Relaxed surfaces of GeScTe3 (R-3)

Miller indices refer to the conventional cell with roughly a = 7.2 Å, c = 21.0 Å. A slab's termination, or an adsorbate's site, needn't be the most stable one. Unless it was free, the lattice is the bulk crystal's, which may come from another functional.

A (0001) slab (4 Ge, 4 Sc and 12 Te atoms), relaxed in r2SCAN+rVV10:
20
Lattice="7.0911 0 0 -3.5456 6.1411 0 0 0 25.7526" pbc="T T F"
Te 2.491 0.004 7.439
Te 5.842 2.155 7.439
Te 2.303 3.982 7.439
Ge 0 0 8.118
Sc 3.546 2.047 9.308
Sc 0 4.094 9.296
Ge 0 0 10.507
Te 1.243 2.163 11.17
Te -2.294 3.983 11.17
Te 1.051 6.136 11.17
Te 2.294 0.111 14.582
Te 5.848 1.931 14.582
Te 2.494 4.099 14.582
Ge 0 4.094 15.246
Sc 3.546 2.047 16.444
Sc 0 0 16.457
Ge 0 4.094 17.634
Te 4.788 0.112 18.314
Te 1.249 1.939 18.314
Te 4.6 4.09 18.314
